Relaxed structures from a DFT study of these cases:
- the reaction [C5H7O2]* + Mo(C6H6)2 → [C5H7O2]Mo(C6H6)* + C6H6 at a full inhibitor layer of acetylacetone (enol) (bound by Hacac + NH2* → C5H7O2* + NH3; 3.4 per nm²) on amorphous Si3N4 with 4.3 NH2 and 4.3 NH per nm²
- the reaction [C5H7O2]* + Mo(C6H6)2 → [C5H7O2]Mo(C6H6)* + C6H6 at a full inhibitor layer of acetylacetone (enol) (bound by Hacac + NH2* → C5H7O2* + NH3; 3.4 per nm²), less one molecule per cell, on amorphous Si3N4 with 4.3 NH2 and 4.3 NH per nm²
- the reaction Mo(C6H6)2 → Mo(C6H6)* + C6H6 at a full inhibitor layer of acetylacetone (enol) (bound by Hacac + NH2* → C5H7O2* + NH3; 3.4 per nm²), less one molecule per cell, on amorphous Si3N4 with 4.3 NH2 and 4.3 NH per nm²

They can include metastable forms and reference structures, such as a clean host or a free molecule. Learned potentials proposed many of the starting structures, and made any amorphous part.

A slab (C26H54MoN42O8Si31), relaxed in r2SCAN+rVV10 with the first 39 atoms held:
162
Lattice="10.7284 0 0 0.5929 10.8538 0 0 0 30" pbc="T T F"
H 2.188 4.547 6
H 5.754 2.33 6.18
H 10.494 4.261 6.169
H 3.997 7.335 6.398
H 6.981 8.052 6.417
H 3.483 2.948 6.589
H 6.258 10.457 6.727
H 5.228 4.859 6.786
Si 1.007 4.577 6.898
H 1.956 8.568 7.009
H 10.335 1.802 7.178
N 3.734 6.919 7.282
Si 5.192 1.868 7.478
N 3.711 2.662 7.536
N 8.811 6.255 7.483
H 2.967 10.382 7.474
N 5.474 0.144 7.553
H 8.732 0.884 7.606
H 11.187 8.916 7.608
N 0.959 6.191 7.706
Si 7.428 7.49 7.714
N 8.138 0.096 7.828
Si 4.791 5.75 7.882
Si 2.231 7.385 7.867
N 10.335 8.554 8.019
N 1.193 3.546 8.275
Si 10.277 6.88 8.401
N 3.258 10.443 8.433
Si 10.619 2.415 8.501
N 6.178 6.616 8.522
Si 6.697 0.455 8.707
N 6.376 2.136 8.839
Si 2.889 3.427 8.774
Si 9.291 9.658 8.783
Si 8.696 4.95 8.914
N 7.897 8.588 8.904
N 9.094 3.269 8.985
N 3.942 4.813 9.137
N 2.371 7.853 9.543
N 0.545 1.132 9.548
Si 2.265 0.798 9.613
Si 3.489 9.265 9.636
Si 7.497 3.024 9.836
N 9.792 5.97 9.786
N 7.276 4.738 9.899
N 3.067 2.274 10.006
N 4.988 8.64 10.018
Si 6.647 8.921 10.044
Si 6.427 6.2 10.216
N 7.118 10.531 10.348
N 9.664 10.509 10.311
Si 3.93 5.099 10.824
N 3.431 10.57 10.805
Si 10.544 0.256 10.891
Si 1.966 7.076 11.11
N 7.049 7.586 11.095
N 5.015 6.291 11.245
N 2.314 5.343 11.326
N 7.776 2.423 11.44
Si 10.026 5.755 11.447
Si 8.448 10.343 11.511
Si 3.666 2.452 11.621
N 4.657 3.792 11.593
Si 4.709 7.956 11.632
N 0.98 9.683 11.635
N 11.108 7.056 11.741
N 10.512 4.106 11.763
N 3.042 7.992 12.144
N 4.756 1.268 12.195
N 10.505 1.361 12.242
Si 9.433 2.76 12.275
Si 1.41 4.224 12.331
Si 4.396 10.702 12.259
H 5.125 4.056 12.449
Si 10.657 8.569 12.435
N 8.975 8.861 12.367
Si 6.456 1.712 12.515
N 8.731 6.034 12.537
Si 7.937 7.518 12.522
N 2.227 2.71 12.6
N 5.298 9.281 12.6
N 7.428 0.387 12.914
Si 2.159 9.354 12.871
Si 1.276 1.371 13.213
H 8.527 5.278 13.189
N 2.957 10.834 13.313
H 5.328 9.085 13.604
O 6.257 2.865 13.701
H 7.744 10.648 13.688
N 9.037 3.264 13.85
H 3.529 6.196 13.804
O 1.141 4.849 13.886
O 7.015 7.603 13.927
N 0.883 8.767 13.889
H 3.764 4.452 14.024
H 9.762 3.746 14.377
H 6.153 5.241 14.415
H 8.592 2.607 14.474
C 3.404 5.365 14.504
H 1.02 8.041 14.58
O 0.685 1.637 14.723
C 1.974 5.197 14.861
O 5.614 0.27 15.003
C 6.279 3.187 14.987
H 9.35 6.848 15.007
O 4.443 8.182 15.068
H 9.308 8.614 15.087
C 6.559 4.629 15.221
H 7.643 4.779 15.242
C 7.397 7.707 15.204
H 8.632 0.876 15.337
H 3.05 2.795 15.315
H 4.002 5.563 15.387
C 8.857 7.699 15.485
H 3.206 1.084 15.651
H 10.553 10.658 15.718
C 1.245 1.825 15.942
C 5.795 0.93 16.029
C 2.716 2.002 15.99
C 6.101 2.34 16.039
O 9.969 4.809 16.093
C 1.553 5.383 16.142
C 5.059 8.01 16.12
C 9.196 0.44 16.167
H 6.165 4.96 16.179
C 6.49 7.824 16.214
H 9.048 7.654 16.555
C 10.974 5.156 16.716
H 9.089 10.681 16.743
H 2.327 5.678 16.839
C 0.433 1.846 17.038
H 3.049 2.239 17
H 6.155 2.814 17.019
C 9.804 1.449 17.085
H 6.908 7.805 17.213
H 3.305 8.396 17.288
H 6.638 10.12 17.337
C 5.641 0.276 17.382
C 4.302 7.981 17.43
H 4.573 0.194 17.603
H 4.208 6.945 17.771
H 0.861 2.211 17.968
O 9.064 1.872 18.074
H 6.123 0.844 18.179
C 10.888 5.397 18.205
H 4.831 8.519 18.218
H 5.722 5.168 18.327
H 10.819 6.474 18.392
H 9.994 4.916 18.607
H 1.048 5.036 18.727
Mo 7.908 3.176 18.89
C 6.257 4.666 19.123
H 4.928 2.944 19.153
H 7.847 6.147 19.195
C 5.817 3.393 19.577
C 7.467 5.225 19.617
C 6.589 2.675 20.541
C 8.235 4.519 20.589
H 6.289 1.678 20.837
H 9.178 4.923 20.932
C 7.793 3.245 21.055
H 8.416 2.673 21.731

A slab (C27H55MoN43O6Si31), relaxed in r2SCAN+rVV10 with the first 39 atoms held:
163
Lattice="10.7284 0 0 0.5929 10.8538 0 0 0 30" pbc="T T F"
H 2.188 4.547 6
H 5.754 2.33 6.18
H 10.494 4.261 6.169
H 3.997 7.335 6.398
H 6.981 8.052 6.418
H 3.483 2.948 6.589
H 6.258 10.457 6.727
H 5.228 4.859 6.786
Si 1.007 4.577 6.898
H 1.956 8.568 7.009
H 10.335 1.802 7.178
N 3.734 6.919 7.282
Si 5.192 1.868 7.478
N 3.711 2.662 7.536
N 8.811 6.255 7.483
H 2.967 10.382 7.474
N 5.474 0.144 7.553
H 8.732 0.884 7.606
H 11.187 8.916 7.608
N 0.959 6.191 7.706
Si 7.428 7.49 7.714
N 8.138 0.096 7.828
Si 4.791 5.75 7.882
Si 2.231 7.385 7.867
N 10.335 8.554 8.019
N 1.193 3.546 8.275
Si 10.277 6.88 8.401
N 3.258 10.443 8.433
Si 10.619 2.415 8.501
N 6.178 6.616 8.522
Si 6.697 0.455 8.707
N 6.376 2.136 8.839
Si 2.889 3.427 8.774
Si 9.291 9.658 8.783
Si 8.696 4.95 8.914
N 7.897 8.588 8.904
N 9.094 3.269 8.985
N 3.942 4.813 9.137
N 2.371 7.853 9.543
N 0.547 1.138 9.55
Si 2.265 0.795 9.613
Si 3.49 9.261 9.63
Si 7.498 3.024 9.845
N 9.781 5.975 9.793
N 7.276 4.739 9.897
N 3.07 2.267 10.003
N 4.986 8.624 9.997
Si 6.643 8.923 10.039
Si 6.428 6.198 10.218
N 7.107 10.534 10.338
N 9.652 10.539 10.302
Si 3.936 5.091 10.826
N 3.429 10.56 10.805
Si 10.534 0.269 10.885
Si 1.968 7.076 11.102
N 7.04 7.591 11.106
N 2.315 5.346 11.305
N 5.018 6.286 11.25
N 7.788 2.446 11.46
Si 10.017 5.766 11.453
Si 8.436 10.357 11.502
Si 3.666 2.451 11.62
N 4.654 3.787 11.592
Si 4.718 7.949 11.618
N 0.975 9.687 11.605
N 11.112 7.057 11.738
N 10.497 4.125 11.808
N 3.046 7.999 12.135
N 4.738 1.267 12.233
N 10.5 1.366 12.247
Si 9.424 2.765 12.298
Si 1.419 4.243 12.327
N 8.983 8.875 12.323
Si 4.378 10.709 12.261
Si 10.652 8.577 12.415
H 5.152 3.983 12.458
N 8.708 6.038 12.547
Si 7.951 7.543 12.527
Si 6.456 1.749 12.557
N 2.222 2.724 12.587
N 5.263 9.282 12.582
Si 2.145 9.365 12.84
N 7.383 0.366 12.903
Si 1.276 1.392 13.2
N 2.937 10.84 13.312
H 8.845 5.559 13.43
H 5.816 9.282 13.429
H 7.8 10.647 13.722
N 6.194 2.851 13.841
O 1.204 4.931 13.847
H 3.597 6.253 13.774
N 9.037 3.116 13.937
N 0.877 8.779 13.865
O 7.166 7.839 13.968
H 3.839 4.541 14.139
H 6.5 5.271 14.168
H 7.048 3.22 14.25
H 9.669 3.766 14.398
H 8.966 2.292 14.524
H 5.518 2.556 14.533
C 3.443 5.481 14.535
H 0.973 8.065 14.575
O 0.728 1.703 14.718
C 1.992 5.357 14.822
H 9.759 0.173 14.98
C 6.558 7.226 14.986
C 6.765 5.766 15.105
O 6.068 10.195 15.221
H 7.819 5.554 15.311
H 3.374 1.477 15.416
H 3.992 5.753 15.43
H 2.806 3.138 15.599
O 9.89 5.409 15.628
C 9.237 0.13 15.929
H 8.282 0.664 15.86
C 1.314 1.656 15.939
H 6.173 5.342 15.913
C 5.779 7.919 15.86
C 5.466 9.335 15.872
C 2.723 2.13 16.011
H 3.385 9.684 16.039
C 1.478 5.634 16.054
H 9.557 9.944 16.14
C 10.821 5.462 16.436
H 6.434 1.668 16.545
H 5.302 7.32 16.624
C 4.261 9.714 16.698
H 2.188 5.888 16.831
C 0.604 1.234 17.019
H 3.085 2.142 17.038
C 10.031 0.639 17.087
H 8.134 3.418 17.13
H 4.346 10.736 17.057
H 8.326 8.073 17.377
H 4.081 9.031 17.528
C 6.762 1.801 17.572
C 7.718 2.771 17.896
C 10.55 5.27 17.905
H 1.095 1.33 17.982
H 10.652 4.197 18.107
H 9.533 5.572 18.149
H 5.329 0.373 18.303
O 9.564 0.415 18.251
C 8.417 8.389 18.409
H 0.534 5.795 18.54
H 10.578 8.268 18.477
C 6.169 1.004 18.558
H 6.266 8.636 18.707
C 9.678 8.407 19.069
C 8.155 2.857 19.214
C 7.24 8.689 19.178
Mo 8.659 10.398 19.24
H 8.926 3.566 19.487
C 6.558 1.136 19.917
C 7.631 2.023 20.202
C 9.805 8.903 20.388
C 7.35 9.023 20.545
H 5.932 0.757 20.714
H 10.783 9.036 20.833
H 6.459 9.31 21.092
C 8.624 9.263 21.125
H 7.96 2.137 21.228
H 8.706 9.621 22.143

A slab (C27H55MoN43O6Si31), relaxed in r2SCAN+rVV10 with the first 39 atoms held:
163
Lattice="10.7284 0 0 0.5929 10.8538 0 0 0 30" pbc="T T F"
H 2.188 4.547 6
H 5.754 2.33 6.18
H 10.494 4.261 6.169
H 3.997 7.335 6.398
H 6.981 8.052 6.418
H 3.483 2.948 6.589
H 6.258 10.457 6.727
H 5.228 4.859 6.786
Si 1.007 4.577 6.898
H 1.956 8.568 7.009
H 10.335 1.802 7.178
N 3.734 6.919 7.282
Si 5.192 1.868 7.478
N 3.711 2.662 7.536
N 8.811 6.255 7.483
H 2.967 10.382 7.474
N 5.474 0.144 7.553
H 8.732 0.884 7.606
H 11.187 8.916 7.608
N 0.959 6.191 7.706
Si 7.428 7.49 7.714
N 8.138 0.096 7.828
Si 4.791 5.75 7.882
Si 2.231 7.385 7.867
N 10.335 8.554 8.019
N 1.193 3.546 8.275
Si 10.277 6.88 8.401
N 3.258 10.443 8.433
Si 10.619 2.415 8.501
N 6.178 6.616 8.522
Si 6.697 0.455 8.707
N 6.376 2.136 8.839
Si 2.889 3.427 8.774
Si 9.291 9.658 8.783
Si 8.696 4.95 8.914
N 7.897 8.588 8.904
N 9.094 3.269 8.985
N 3.942 4.813 9.137
N 2.371 7.853 9.543
N 0.549 1.139 9.548
Si 2.267 0.796 9.613
Si 3.49 9.26 9.63
Si 7.499 3.024 9.845
N 9.784 5.975 9.792
N 7.275 4.738 9.894
N 3.069 2.27 10.007
N 4.985 8.625 10.006
Si 6.643 8.922 10.038
Si 6.425 6.195 10.216
N 7.106 10.534 10.337
N 9.651 10.545 10.297
Si 3.936 5.088 10.83
N 3.434 10.561 10.802
Si 10.534 0.27 10.88
Si 1.971 7.074 11.105
N 7.039 7.586 11.096
N 2.316 5.343 11.32
N 5.016 6.285 11.251
Si 10.021 5.762 11.45
N 7.792 2.449 11.46
Si 8.436 10.361 11.498
Si 3.664 2.447 11.627
N 4.647 3.786 11.604
Si 4.72 7.949 11.626
N 0.98 9.685 11.588
N 0.388 7.054 11.746
N 10.502 4.12 11.799
N 3.046 7.997 12.14
N 4.741 1.264 12.235
N 10.5 1.36 12.247
Si 9.428 2.764 12.297
Si 1.417 4.233 12.333
N 8.985 8.874 12.303
Si 4.385 10.705 12.256
Si 10.652 8.583 12.404
H 5.142 3.976 12.473
N 8.707 6.032 12.534
Si 7.958 7.54 12.506
Si 6.462 1.75 12.558
N 2.218 2.715 12.6
N 5.27 9.28 12.594
Si 2.145 9.368 12.833
N 7.394 0.369 12.901
Si 1.272 1.375 13.202
N 2.943 10.834 13.303
H 8.894 5.612 13.441
H 5.771 9.285 13.479
H 7.788 10.641 13.709
N 6.202 2.856 13.836
H 3.592 6.248 13.816
N 9.058 3.112 13.942
O 1.178 4.896 13.867
O 7.178 7.836 13.947
N 0.866 8.804 13.858
H 6.23 5.381 13.996
H 7.06 3.238 14.224
H 3.772 4.564 14.308
H 9.666 3.795 14.386
H 9.031 2.286 14.527
H 5.552 2.552 14.549
C 3.371 5.533 14.616
H 0.986 8.08 14.555
O 0.717 1.628 14.734
C 1.901 5.472 14.809
C 6.597 5.749 14.956
C 6.596 7.225 14.972
H 7.622 5.39 15.075
O 6.316 10.178 15.203
H 2.987 2.91 15.344
H 9.7 0.113 15.383
O 9.747 5.638 15.397
H 3.354 1.195 15.453
H 3.868 5.864 15.524
H 6.001 5.334 15.764
C 1.335 1.701 15.933
C 2.792 2.007 15.928
C 1.3 6.041 15.896
H 8.228 0.961 15.962
C 6.052 7.95 15.991
C 10.605 6.168 16.108
C 5.991 9.39 16.1
C 9.143 0.435 16.259
H 7.704 3.597 16.592
H 1.955 6.501 16.626
H 5.815 1.926 16.719
H 5.646 7.374 16.812
H 9.382 10.403 16.802
H 3.164 2.155 16.94
C 0.607 1.579 17.072
H 10.509 8.085 17.057
C 9.939 1.272 17.211
H 4.525 10.458 17.214
C 10.184 7.058 17.254
H 9.101 7.039 17.36
C 5.474 9.947 17.401
C 7.104 3.522 17.495
C 6.094 2.52 17.582
H 6.183 10.698 17.761
H 1.112 1.838 17.997
O 9.351 1.715 18.242
H 10.659 6.746 18.188
H 5.323 9.186 18.166
C 7.535 4.223 18.647
H 8.401 4.871 18.59
C 5.394 2.368 18.829
H 8.214 9.236 18.78
H 4.599 1.635 18.916
Mo 7.58 2.064 19.121
H 10.632 9.347 19.357
C 8.568 9.968 19.5
C 9.93 10.027 19.823
C 5.741 3.157 19.948
C 6.887 3.997 19.908
H 6.57 10.562 20.055
C 7.626 10.77 20.161
C 9.772 0.152 20.704
H 7.205 4.537 20.791
H 0.1 0.254 20.925
H 5.247 2.979 20.896
C 7.466 0.89 21.099
C 8.866 1.049 21.277
H 6.767 1.341 21.789
H 9.223 1.801 21.971

A slab (C27H55MoN43O6Si31), relaxed in r2SCAN+rVV10 with the first 39 atoms held:
163
Lattice="10.7284 0 0 0.5929 10.8538 0 0 0 30" pbc="T T F"
H 2.188 4.547 6
H 5.754 2.33 6.18
H 10.494 4.261 6.169
H 3.997 7.335 6.398
H 6.981 8.052 6.418
H 3.483 2.948 6.589
H 6.258 10.457 6.727
H 5.228 4.859 6.786
Si 1.007 4.577 6.898
H 1.956 8.568 7.009
H 10.335 1.802 7.178
N 3.734 6.919 7.282
Si 5.192 1.868 7.478
N 3.711 2.662 7.536
N 8.811 6.255 7.483
H 2.967 10.382 7.474
N 5.474 0.144 7.553
H 8.732 0.884 7.606
H 11.187 8.916 7.608
N 0.959 6.191 7.706
Si 7.428 7.49 7.714
N 8.138 0.096 7.828
Si 4.791 5.75 7.882
Si 2.231 7.385 7.867
N 10.335 8.554 8.019
N 1.193 3.546 8.275
Si 10.277 6.88 8.401
N 3.258 10.443 8.433
Si 10.619 2.415 8.501
N 6.178 6.616 8.522
Si 6.697 0.455 8.707
N 6.376 2.136 8.839
Si 2.889 3.427 8.774
Si 9.291 9.658 8.783
Si 8.696 4.95 8.914
N 7.897 8.588 8.904
N 9.094 3.269 8.985
N 3.942 4.813 9.137
N 2.371 7.853 9.543
N 0.549 1.139 9.548
Si 2.267 0.796 9.613
Si 3.49 9.261 9.631
Si 7.499 3.024 9.845
N 9.784 5.975 9.791
N 7.275 4.738 9.894
N 3.069 2.27 10.007
N 4.985 8.625 10.007
Si 6.643 8.922 10.038
Si 6.425 6.195 10.216
N 7.106 10.534 10.336
N 9.651 10.546 10.297
Si 3.936 5.088 10.83
N 3.434 10.561 10.802
Si 10.534 0.27 10.879
Si 1.971 7.074 11.105
N 7.039 7.586 11.095
N 2.316 5.343 11.321
N 5.016 6.285 11.251
Si 10.022 5.762 11.449
N 7.791 2.449 11.46
Si 8.436 10.362 11.498
Si 3.664 2.447 11.628
N 4.647 3.786 11.604
Si 4.72 7.949 11.627
N 0.98 9.685 11.587
N 0.388 7.054 11.746
N 10.502 4.12 11.799
N 3.046 7.997 12.14
N 4.741 1.264 12.236
N 10.5 1.361 12.246
Si 9.428 2.764 12.297
Si 1.417 4.233 12.334
N 8.985 8.875 12.301
Si 4.385 10.705 12.256
Si 10.652 8.583 12.403
H 5.141 3.976 12.475
N 8.708 6.032 12.534
Si 7.959 7.54 12.505
Si 6.462 1.749 12.558
N 2.218 2.715 12.6
N 5.271 9.28 12.595
Si 2.144 9.368 12.832
N 7.394 0.368 12.9
Si 1.272 1.375 13.202
N 2.943 10.835 13.303
H 8.899 5.617 13.442
H 5.768 9.284 13.481
H 7.788 10.64 13.709
N 6.202 2.855 13.837
H 3.585 6.255 13.819
N 9.057 3.113 13.942
O 1.176 4.895 13.868
O 7.181 7.837 13.946
N 0.866 8.806 13.858
H 6.223 5.388 13.981
H 7.062 3.237 14.222
H 3.771 4.573 14.312
H 9.665 3.796 14.386
H 9.033 2.287 14.528
H 5.557 2.548 14.554
C 3.367 5.54 14.619
H 0.984 8.083 14.556
O 0.714 1.627 14.732
C 1.896 5.474 14.811
C 6.592 5.746 14.944
C 6.601 7.222 14.97
H 7.614 5.379 15.062
O 6.322 10.173 15.21
H 2.994 2.9 15.318
H 9.713 0.103 15.4
O 9.741 5.643 15.394
H 3.342 1.186 15.477
H 3.861 5.874 15.527
H 5.991 5.331 15.748
H 8.227 0.946 15.947
C 1.327 1.723 15.932
C 2.787 2.017 15.928
C 1.293 6.043 15.897
C 6.069 7.944 15.997
C 10.598 6.169 16.108
C 6.015 9.383 16.112
C 9.146 0.44 16.265
H 7.598 3.598 16.578
H 1.947 6.504 16.627
H 5.787 1.854 16.746
H 5.668 7.365 16.819
H 9.394 10.417 16.828
H 3.155 2.189 16.938
C 0.593 1.623 17.068
H 10.572 8.057 17.131
C 9.925 1.311 17.2
C 10.176 7.045 17.265
H 9.089 7.086 17.319
H 4.644 10.543 17.258
C 5.539 9.938 17.429
C 7.007 3.516 17.487
C 6.048 2.469 17.599
H 6.31 10.61 17.817
H 1.091 1.899 17.992
O 9.322 1.777 18.212
H 10.583 6.664 18.206
H 5.318 9.169 18.168
H 8.255 4.938 18.549
C 7.419 4.252 18.625
C 5.374 2.293 18.858
H 8.408 9.241 18.862
H 4.621 1.52 18.963
Mo 7.573 2.104 19.124
H 10.824 9.504 19.396
C 8.731 10.011 19.555
C 6.79 4.016 19.893
C 10.09 10.156 19.854
C 5.692 3.117 19.962
H 6.711 10.519 20.111
C 7.756 10.784 20.203
C 9.889 0.328 20.705
H 7.092 4.582 20.766
H 0.213 0.494 20.907
H 5.232 2.913 20.922
C 7.551 0.948 21.113
C 8.944 1.184 21.273
H 6.838 1.37 21.809
H 9.269 1.967 21.947

A slab (C15H43N43O6Si31), relaxed in r2SCAN+rVV10 with the first 39 atoms held:
138
Lattice="10.7284 0 0 0.5929 10.8538 0 0 0 27.5" pbc="T T F"
H 2.188 4.547 6
H 5.754 2.33 6.18
H 10.494 4.261 6.169
H 3.997 7.335 6.398
H 6.981 8.052 6.417
H 3.483 2.948 6.589
H 6.258 10.457 6.727
H 5.228 4.859 6.786
Si 1.007 4.577 6.898
H 1.956 8.568 7.009
H 10.335 1.802 7.178
N 3.734 6.919 7.282
Si 5.192 1.868 7.478
N 3.711 2.662 7.536
N 8.811 6.255 7.483
H 2.967 10.382 7.474
N 5.474 0.144 7.553
H 8.732 0.884 7.605
H 11.187 8.916 7.608
N 0.959 6.191 7.706
Si 7.428 7.49 7.714
N 8.138 0.096 7.828
Si 4.791 5.75 7.882
Si 2.231 7.385 7.867
N 10.335 8.554 8.019
N 1.193 3.546 8.275
Si 10.277 6.88 8.401
N 3.258 10.443 8.433
Si 10.619 2.415 8.501
N 6.178 6.616 8.522
Si 6.697 0.455 8.707
N 6.376 2.136 8.839
Si 2.889 3.427 8.774
Si 9.291 9.658 8.783
Si 8.696 4.95 8.914
N 7.897 8.588 8.904
N 9.094 3.269 8.985
N 3.942 4.813 9.137
N 2.371 7.853 9.543
N 0.548 1.138 9.549
Si 2.267 0.796 9.614
Si 3.491 9.26 9.631
Si 7.499 3.025 9.843
N 9.781 5.976 9.792
N 7.274 4.739 9.893
N 3.068 2.27 10.008
N 4.986 8.624 10.005
Si 6.643 8.921 10.039
Si 6.425 6.196 10.217
N 7.106 10.533 10.337
N 9.651 10.54 10.3
Si 3.935 5.089 10.829
N 3.433 10.561 10.803
Si 10.535 0.266 10.881
Si 1.969 7.076 11.104
N 7.041 7.587 11.1
N 2.314 5.346 11.313
N 5.016 6.285 11.251
N 7.792 2.453 11.457
Si 10.018 5.765 11.45
Si 8.436 10.359 11.499
Si 3.661 2.449 11.629
N 4.644 3.789 11.607
Si 4.719 7.949 11.626
N 0.979 9.684 11.596
N 0.386 7.056 11.743
N 10.501 4.122 11.796
N 3.047 7.997 12.139
N 4.739 1.267 12.239
N 10.497 1.362 12.246
Si 9.427 2.768 12.292
Si 1.417 4.239 12.331
N 8.982 8.875 12.316
Si 4.382 10.707 12.257
Si 10.651 8.58 12.41
H 5.13 3.983 12.482
N 8.709 6.031 12.544
Si 7.955 7.537 12.515
Si 6.463 1.754 12.553
N 2.214 2.718 12.601
N 5.265 9.282 12.594
Si 2.145 9.365 12.839
N 7.394 0.373 12.896
Si 1.267 1.38 13.198
N 2.94 10.84 13.305
H 8.93 5.642 13.458
H 5.795 9.29 13.459
H 7.784 10.649 13.706
N 6.213 2.863 13.836
H 3.598 6.172 13.768
N 9.066 3.101 13.939
O 1.182 4.913 13.854
N 0.87 8.799 13.861
O 7.166 7.823 13.952
H 6.283 5.336 14.119
H 7.091 3.229 14.202
H 9.65 3.804 14.383
H 3.78 4.523 14.374
H 9.046 2.278 14.527
H 5.617 2.51 14.574
C 3.38 5.513 14.614
H 0.966 8.107 14.593
O 0.738 1.621 14.754
C 1.91 5.452 14.816
H 9.602 0.027 14.885
C 6.586 7.245 14.999
C 6.634 5.768 15.058
H 3.413 1.72 15.245
H 7.671 5.448 15.203
O 6.339 10.211 15.158
O 9.769 5.604 15.389
H 3.876 5.906 15.497
C 1.42 1.348 15.889
H 2.571 3.13 15.906
H 6.036 5.381 15.88
C 1.316 5.93 15.948
C 9.893 10.843 15.931
C 2.725 2.055 16.03
C 6.005 8.002 15.972
C 5.94 9.445 16.042
H 9.123 10.086 16.065
H 8.891 0.968 16.201
C 10.621 5.943 16.217
H 1.97 6.329 16.713
C 0.944 0.508 16.83
H 5.578 7.455 16.803
C 11.059 10.533 16.83
H 3.175 1.865 17.001
H 4.211 10.041 17.116
C 5.294 10.016 17.279
H 5.048 0.182 17.435
C 10.204 6.431 17.575
H 10.374 7.512 17.637
O 10.996 9.6 17.626
H 1.57 0.351 17.7
H 9.148 6.224 17.735
H 5.482 9.41 18.165
H 10.806 5.969 18.36

A slab (C15H43N43O6Si31), relaxed in r2SCAN+rVV10 with the first 39 atoms held:
138
Lattice="10.7284 0 0 0.5929 10.8538 0 0 0 27.5" pbc="T T F"
H 2.188 4.547 6
H 5.754 2.33 6.18
H 10.494 4.261 6.169
H 3.997 7.335 6.398
H 6.981 8.052 6.417
H 3.483 2.948 6.589
H 6.258 10.457 6.727
H 5.228 4.859 6.786
Si 1.007 4.577 6.898
H 1.956 8.568 7.009
H 10.335 1.802 7.178
N 3.734 6.919 7.282
Si 5.192 1.868 7.478
N 3.711 2.662 7.536
N 8.811 6.255 7.483
H 2.967 10.382 7.474
N 5.474 0.144 7.553
H 8.732 0.884 7.605
H 11.187 8.916 7.608
N 0.959 6.191 7.706
Si 7.428 7.49 7.714
N 8.138 0.096 7.828
Si 4.791 5.75 7.882
Si 2.231 7.385 7.867
N 10.335 8.554 8.019
N 1.193 3.546 8.275
Si 10.277 6.88 8.401
N 3.258 10.443 8.433
Si 10.619 2.415 8.501
N 6.178 6.616 8.522
Si 6.697 0.455 8.707
N 6.376 2.136 8.839
Si 2.889 3.427 8.774
Si 9.291 9.658 8.783
Si 8.696 4.95 8.914
N 7.897 8.588 8.904
N 9.094 3.269 8.985
N 3.942 4.813 9.137
N 2.371 7.853 9.543
N 0.536 1.125 9.546
Si 2.257 0.796 9.61
Si 3.486 9.263 9.633
Si 7.5 3.029 9.84
N 9.793 5.967 9.79
N 7.274 4.742 9.89
N 3.063 2.267 10.003
N 4.986 8.642 10.015
Si 6.646 8.922 10.042
Si 6.428 6.2 10.213
N 9.653 10.489 10.319
N 7.111 10.533 10.355
Si 3.938 5.092 10.826
N 3.42 10.567 10.803
Si 10.531 0.247 10.889
Si 1.965 7.07 11.107
N 7.052 7.587 11.092
N 5.016 6.291 11.238
N 2.317 5.341 11.313
N 7.798 2.467 11.451
Si 10.024 5.755 11.455
Si 8.432 10.318 11.526
Si 3.673 2.446 11.616
N 4.655 3.785 11.587
Si 4.7 7.949 11.623
N 0.974 9.682 11.645
N 11.109 7.051 11.746
N 10.518 4.121 11.809
N 3.037 7.984 12.141
N 4.752 1.264 12.227
N 10.507 1.361 12.234
Si 4.394 10.699 12.243
Si 9.439 2.763 12.292
Si 1.431 4.234 12.341
H 5.168 3.984 12.444
Si 10.657 8.561 12.445
N 8.977 8.847 12.388
Si 6.475 1.761 12.546
N 8.721 6.029 12.541
Si 7.925 7.515 12.526
N 2.229 2.707 12.595
N 5.282 9.272 12.599
N 7.372 0.356 12.89
Si 2.158 9.343 12.872
Si 1.279 1.369 13.181
H 8.519 5.31 13.226
N 2.955 10.83 13.314
H 5.269 9.041 13.594
H 7.636 0.051 13.816
N 6.23 2.881 13.818
H 3.732 6.002 13.779
N 9.06 3.132 13.921
O 1.253 4.883 13.896
O 6.982 7.572 13.925
N 0.889 8.755 13.897
H 3.857 4.269 14.1
H 7.084 3.281 14.2
H 9.698 3.769 14.395
H 8.966 2.31 14.518
H 5.569 2.612 14.533
C 3.551 5.226 14.527
H 1.036 8.016 14.573
O 0.724 1.658 14.718
C 2.106 5.17 14.868
H 9.301 6.935 15.01
O 4.363 8.187 15.027
H 9.26 8.702 15.113
C 7.347 7.784 15.188
H 4.163 5.441 15.399
H 3.206 1.009 15.53
C 8.805 7.78 15.49
O 8.992 0.599 15.605
C 1.153 1.311 15.924
H 2.791 2.653 16.034
O 10.075 4.921 15.983
C 1.671 5.399 16.142
C 5.003 8.178 16.08
C 2.587 1.594 16.217
C 6.434 8.015 16.18
C 9.654 0.364 16.613
C 0.321 5.275 16.643
H 8.978 7.72 16.562
C 0.309 0.752 16.83
H 2.435 5.671 16.859
H 2.847 1.346 17.245
H 6.854 8.109 17.174
H 3.213 8.542 17.196
C 4.269 8.365 17.392
H 8.599 10.173 17.503
H 0.73 0.521 17.801
C 9.616 10.458 17.764
H 4.69 9.206 17.949
H 4.387 7.479 18.023
H 10.203 9.568 18.004
C 10.877 5.603 18.115
H 0.524 6.607 18.331
H 9.826 5.53 18.387
H 9.012 0.231 18.66
H 0.731 4.908 18.725
